Relaxed structures: Pnma LaRhO3(100) on Fm-3m AgCl(110)

1 cell of LaRhO3(100) on 2 of AgCl(110), with [001] along [001]; the film is strained by −0.2% and −1.3% in the plane and +0.9% along its normal. The learned potential PET-MAD placed the film on the substrate, for up to three pairs of terminations. DFT then relaxed up to 6 Å on each side of the interface, with the rest of the substrate held and the rest of the film rigid, and the same atoms of each slab alone.

The interface (24 Ag, 24 Cl, 16 La, 48 O and 16 Rh atoms), relaxed in r2SCAN+rVV10:
128
Lattice="0 5.5021 0 -7.7811 0 0 0 0 60.48" pbc="T T F"
Cl -5.828 0.021 7.577
Cl -1.937 0.021 7.577
Ag -5.84 2.767 7.9
Ag -1.95 2.767 7.9
Ag -7.771 0.017 9.468
Ag -3.881 0.017 9.468
Cl -3.894 2.77 9.699
Cl -0.003 2.77 9.699
Cl -5.828 0.006 11.552
Cl -1.937 0.006 11.552
Ag -5.841 2.75 11.642
Ag -1.95 2.75 11.642
Ag -3.891 0 13.541
Ag 0 0 13.541
Cl -3.891 2.751 13.541
Cl 0 2.751 13.541
Cl -5.836 0 15.487
Cl -1.945 0 15.487
Ag -5.836 2.751 15.487
Ag -1.945 2.751 15.487
Ag -3.891 0 17.432
Ag 0 0 17.432
Cl -3.891 2.751 17.432
Cl 0 2.751 17.432
Cl -5.836 0 19.377
Cl -1.945 0 19.377
Ag -5.836 2.751 19.377
Ag -1.945 2.751 19.377
Ag -3.891 0 21.323
Ag 0 0 21.323
Cl -3.891 2.751 21.323
Cl 0 2.751 21.323
Cl -5.836 0 23.268
Cl -1.945 0 23.268
Ag -5.836 2.751 23.268
Ag -1.945 2.751 23.268
Ag -7.626 0.023 25.149
Ag -3.99 0.016 25.145
Cl -7.749 2.779 25.345
Cl -3.891 2.768 25.343
Cl -1.882 0.128 26.782
Cl -5.788 5.451 27.227
Ag -5.714 2.737 27.451
Ag -1.77 2.696 27.552
Ag -3.658 4.689 28.538
Ag -0.711 4.992 28.787
Cl -3.676 2.093 29.499
Cl -7.399 2.171 29.473
O -7.695 4.869 30.707
O -3.39 4.851 30.695
La -5.547 0.394 31.3
Rh -3.556 3.147 31.706
Rh -7.522 3.154 31.704
O -5.539 3.661 31.846
O -1.648 2.584 31.858
La -1.668 0.274 32.07
O -7.078 1.382 32.833
O -4.002 1.373 32.838
O -3.261 4.082 33.459
O -0.034 4.084 33.461
La -5.537 2.93 34.196
O -1.648 0.791 34.436
Rh -7.465 0.279 34.562
Rh -3.612 0.276 34.564
O -5.538 5.231 34.726
La -1.645 3.086 34.905
O -3.971 1.948 35.73
O -7.104 1.951 35.73
O -3.206 4.701 36.281
O -0.072 4.707 36.29
La -5.545 0.368 37.083
O -1.647 2.477 37.29
Rh -7.484 3.029 37.446
Rh -3.594 3.028 37.444
O -5.539 3.581 37.607
La -1.646 0.187 37.805
O -3.976 1.348 38.605
O -7.107 1.351 38.609
O -3.223 4.1 39.174
O -0.09 4.106 39.171
La -5.534 2.935 39.973
O -1.648 0.828 40.172
Rh -7.483 0.277 40.332
Rh -3.592 0.274 40.333
O -5.537 5.226 40.494
La -1.65 3.116 40.693
O -7.102 1.958 41.496
O -3.969 1.955 41.492
O -3.206 4.701 42.055
O -0.072 4.707 42.065
La -5.545 0.368 42.858
O -1.647 2.477 43.065
Rh -7.484 3.029 43.22
Rh -3.594 3.028 43.219
O -5.539 3.581 43.381
La -1.646 0.187 43.58
O -3.976 1.348 44.38
O -7.107 1.351 44.383
O -3.223 4.1 44.948
O -0.09 4.106 44.946
La -5.534 2.935 45.748
O -1.648 0.828 45.947
Rh -7.483 0.277 46.107
Rh -3.592 0.274 46.108
O -5.537 5.226 46.268
La -1.65 3.116 46.467
O -7.102 1.958 47.27
O -3.969 1.955 47.266
O -3.225 4.69 47.828
O -0.067 4.693 47.831
La -5.539 0.321 48.602
O -1.647 2.476 48.838
Rh -7.48 3.028 49.036
Rh -3.595 3.026 49.035
O -5.537 3.568 49.294
La -1.649 0.135 49.367
O -7.165 1.293 50.034
O -3.913 1.291 50.031
O -3.231 4.114 50.757
O -0.068 4.117 50.755
O -1.651 0.776 51.726
La -5.539 2.987 51.693
Rh -7.394 0.432 51.815
Rh -3.684 0.429 51.815
O -5.54 5.384 52.1
La -1.649 3.002 52.246
O -7.337 2.086 52.877
O -3.743 2.082 52.879

The strained slab of Pnma LaRhO3(100) alone (16 La, 48 O and 16 Rh atoms), relaxed in r2SCAN+rVV10:
80
Lattice="0 5.5021 0 -7.7811 0 0 0 0 35.84" pbc="T T F"
O -7.607 4.912 6.821
O -3.423 4.912 6.82
La -5.515 0.38 7.409
O -1.624 2.678 7.622
Rh -7.541 3.258 7.882
Rh -3.489 3.257 7.88
La -1.625 0.311 8.029
O -5.515 3.689 8.035
O -7.084 1.404 8.968
O -3.945 1.404 8.967
O -3.235 4.075 9.655
O -0.011 4.075 9.658
La -5.513 2.92 10.343
O -1.624 0.823 10.439
Rh -7.456 0.293 10.669
Rh -3.572 0.292 10.669
O -5.514 5.247 10.867
La -1.623 3.087 11.095
O -3.934 1.948 11.874
O -7.097 1.951 11.874
O -3.183 4.714 12.424
O -0.049 4.72 12.434
La -5.522 0.381 13.227
O -1.624 2.49 13.434
Rh -7.461 3.042 13.589
Rh -3.572 3.041 13.588
O -5.516 3.594 13.75
La -1.624 0.2 13.948
O -3.954 1.361 14.749
O -7.084 1.364 14.752
O -3.201 4.113 15.317
O -0.067 4.119 15.315
La -5.511 2.948 16.117
O -1.625 0.841 16.316
Rh -7.461 0.289 16.476
Rh -3.57 0.287 16.477
O -5.515 5.239 16.637
La -1.628 3.129 16.836
O -7.08 1.97 17.639
O -3.946 1.968 17.636
O -3.183 4.714 18.199
O -0.049 4.72 18.208
La -5.522 0.381 19.001
O -1.624 2.49 19.208
Rh -7.461 3.042 19.364
Rh -3.572 3.041 19.362
O -5.516 3.594 19.525
La -1.624 0.2 19.723
O -7.084 1.364 20.527
O -3.954 1.361 20.523
O -3.201 4.113 21.091
O -0.067 4.119 21.089
La -5.511 2.948 21.891
O -1.625 0.841 22.09
Rh -7.461 0.289 22.25
Rh -3.57 0.287 22.251
O -5.515 5.239 22.412
La -1.628 3.129 22.611
O -7.08 1.97 23.414
O -3.946 1.968 23.41
O -3.202 4.703 23.971
O -0.045 4.706 23.975
La -5.517 0.333 24.745
O -1.624 2.489 24.982
Rh -7.457 3.041 25.179
Rh -3.573 3.039 25.179
O -5.515 3.581 25.437
La -1.626 0.148 25.51
O -7.143 1.306 26.177
O -3.89 1.304 26.175
O -3.208 4.127 26.901
O -0.045 4.13 26.898
La -5.516 3 27.836
O -1.628 0.789 27.869
Rh -7.372 0.445 27.958
Rh -3.662 0.442 27.959
O -5.518 5.397 28.244
La -1.627 3.015 28.39
O -7.314 2.098 29.021
O -3.72 2.095 29.022

The interface (24 Ag, 24 Cl, 16 La, 48 O and 16 Rh atoms), relaxed in r2SCAN+rVV10:
128
Lattice="0 5.5021 0 -7.7811 0 0 0 0 60.48" pbc="T T F"
Cl -5.828 0.021 7.593
Cl -1.937 0.021 7.593
Ag -5.84 2.767 7.915
Ag -1.95 2.767 7.915
Ag -7.771 0.017 9.484
Ag -3.881 0.017 9.484
Cl -3.894 2.77 9.714
Cl -0.003 2.77 9.714
Cl -5.828 0.006 11.568
Cl -1.937 0.006 11.568
Ag -5.841 2.75 11.658
Ag -1.95 2.75 11.658
Ag -3.891 0 13.557
Ag 0 0 13.557
Cl -3.891 2.751 13.557
Cl 0 2.751 13.557
Cl -5.836 0 15.502
Cl -1.945 0 15.502
Ag -5.836 2.751 15.502
Ag -1.945 2.751 15.502
Ag -3.891 0 17.448
Ag 0 0 17.448
Cl -3.891 2.751 17.448
Cl 0 2.751 17.448
Cl -5.836 0 19.393
Cl -1.945 0 19.393
Ag -5.836 2.751 19.393
Ag -1.945 2.751 19.393
Ag -3.891 0 21.338
Ag 0 0 21.338
Cl -3.891 2.751 21.338
Cl 0 2.751 21.338
Cl -5.836 0 23.284
Cl -1.945 0 23.284
Ag -5.836 2.751 23.284
Ag -1.945 2.751 23.284
Ag -7.746 4.866 25.023
Ag -3.826 5.161 25.09
Cl -3.928 2.433 25.31
Cl -0.058 2.249 25.415
Cl -5.744 5.11 26.906
Cl -1.866 4.935 26.957
Ag -5.896 2.215 27.45
Ag -2.083 2.343 27.517
Ag -0.15 0.426 28.47
Ag -4.169 4.146 28.594
Cl -3.401 1.265 29.513
Cl -7.137 3.231 29.558
O -7.452 0.443 30.528
O -3.767 4.001 30.677
La -1.631 4.947 31.535
Rh -7.421 2.082 31.635
Rh -3.615 2.28 31.666
O -1.624 2.655 31.762
La -5.558 4.925 31.941
O -5.518 1.742 32.016
O -3.232 0.548 32.81
O -0.168 0.731 33.03
O -7.143 3.5 33.215
O -3.916 3.275 33.413
La -1.715 2.17 34.224
O -5.546 5.488 34.348
Rh -3.612 4.974 34.535
O -1.654 4.473 34.611
Rh -7.486 5.015 34.563
La -5.62 2.301 34.774
O -3.273 1.141 35.684
O -0.121 1.153 35.718
O -7.131 3.884 36.234
O -3.997 3.89 36.243
La -1.689 5.053 37.036
O -5.572 1.659 37.243
Rh -7.519 2.21 37.398
Rh -3.628 2.212 37.399
O -1.683 2.764 37.56
La -5.572 4.871 37.758
O -3.251 0.534 38.562
O -0.12 0.53 38.558
O -7.148 3.283 39.127
O -4.015 3.288 39.124
La -1.678 2.118 39.926
O -5.573 0.01 40.125
Rh -7.518 4.959 40.286
Rh -3.628 4.961 40.285
O -1.681 4.409 40.447
La -5.576 2.299 40.646
O -3.247 1.14 41.449
O -0.113 1.137 41.445
O -7.131 3.884 42.008
O -3.997 3.89 42.018
La -1.689 5.053 42.811
O -5.572 1.659 43.018
Rh -7.519 2.21 43.172
Rh -3.628 2.212 43.173
O -1.683 2.764 43.335
La -5.572 4.871 43.533
O -3.251 0.534 44.337
O -0.12 0.53 44.333
O -7.148 3.283 44.901
O -4.015 3.288 44.899
La -1.678 2.118 45.701
O -5.573 0.01 45.9
Rh -7.518 4.959 46.061
Rh -3.628 4.961 46.06
O -1.681 4.409 46.222
La -5.576 2.299 46.42
O -3.247 1.14 47.224
O -0.113 1.137 47.219
O -7.14 3.877 47.758
O -3.958 3.885 47.791
La -1.643 5.072 48.607
O -5.598 1.688 48.792
Rh -7.571 2.227 48.944
Rh -3.621 2.228 48.988
La -5.519 4.897 49.234
O -1.701 2.804 49.28
O -3.339 0.483 50.004
O -0.268 0.713 50.292
O -6.949 3.399 50.4
O -3.982 3.268 50.736
La -1.799 2.133 51.732
Rh -7.743 4.638 51.693
O -5.729 5.302 51.71
Rh -3.684 5.085 51.759
La -5.684 2.118 52.055
O -1.806 4.693 52.167
O -3.613 1.237 52.847
O -7.662 2.986 52.865

The strained slab of Pnma LaRhO3(100) alone (16 La, 48 O and 16 Rh atoms), relaxed in r2SCAN+rVV10:
80
Lattice="0 5.5021 0 -7.7811 0 0 0 0 35.84" pbc="T T F"
O -7.41 0.239 6.781
O -3.71 3.994 6.795
O -5.484 1.961 7.444
La -1.636 4.89 7.561
Rh -3.618 2.337 7.888
La -5.515 4.88 7.936
Rh -7.309 1.887 7.961
O -1.551 2.597 7.98
O -3.301 0.517 8.927
O -0.313 0.617 9.237
O -7.014 3.418 9.398
O -3.918 3.227 9.637
O -5.56 0.03 10.384
La -1.731 2.145 10.42
Rh -7.474 4.968 10.707
Rh -3.635 4.968 10.667
O -1.662 4.434 10.867
La -5.617 2.31 11.049
O -3.292 1.115 11.87
O -0.102 1.128 11.883
O -7.134 3.875 12.425
O -4 3.881 12.435
La -1.692 5.044 13.228
O -5.575 1.651 13.435
Rh -7.522 2.201 13.589
Rh -3.631 2.203 13.59
O -1.686 2.755 13.752
La -5.574 4.862 13.95
O -0.123 0.521 14.75
O -3.253 0.525 14.754
O -7.151 3.274 15.318
O -4.018 3.279 15.316
La -1.68 2.109 16.118
O -5.576 0.001 16.317
Rh -7.52 4.95 16.478
Rh -3.63 4.952 16.477
O -1.684 4.4 16.639
La -5.578 2.29 16.837
O -3.249 1.131 17.64
O -0.115 1.128 17.637
O -7.134 3.875 18.2
O -4 3.881 18.209
La -1.692 5.044 19.002
O -5.575 1.651 19.209
Rh -7.522 2.201 19.363
Rh -3.631 2.203 19.365
O -1.686 2.755 19.526
La -5.574 4.862 19.724
O -3.253 0.525 20.528
O -0.123 0.521 20.524
O -7.151 3.274 21.093
O -4.018 3.279 21.09
La -1.68 2.109 21.892
O -5.576 0.001 22.091
Rh -7.52 4.95 22.252
Rh -3.63 4.952 22.251
O -1.684 4.4 22.413
La -5.578 2.29 22.612
O -3.249 1.131 23.415
O -0.115 1.128 23.411
O -7.143 3.868 23.949
O -3.96 3.877 23.982
La -1.645 5.063 24.799
O -5.6 1.679 24.984
Rh -7.574 2.218 25.135
Rh -3.624 2.219 25.18
La -5.522 4.888 25.425
O -1.703 2.795 25.471
O -3.341 0.474 26.196
O -0.271 0.704 26.484
O -6.952 3.39 26.592
O -3.985 3.26 26.927
La -1.801 2.124 27.924
Rh -7.746 4.629 27.884
O -5.732 5.293 27.902
Rh -3.687 5.076 27.95
La -5.686 2.109 28.247
O -1.809 4.684 28.359
O -3.616 1.228 29.038
O -7.665 2.977 29.057
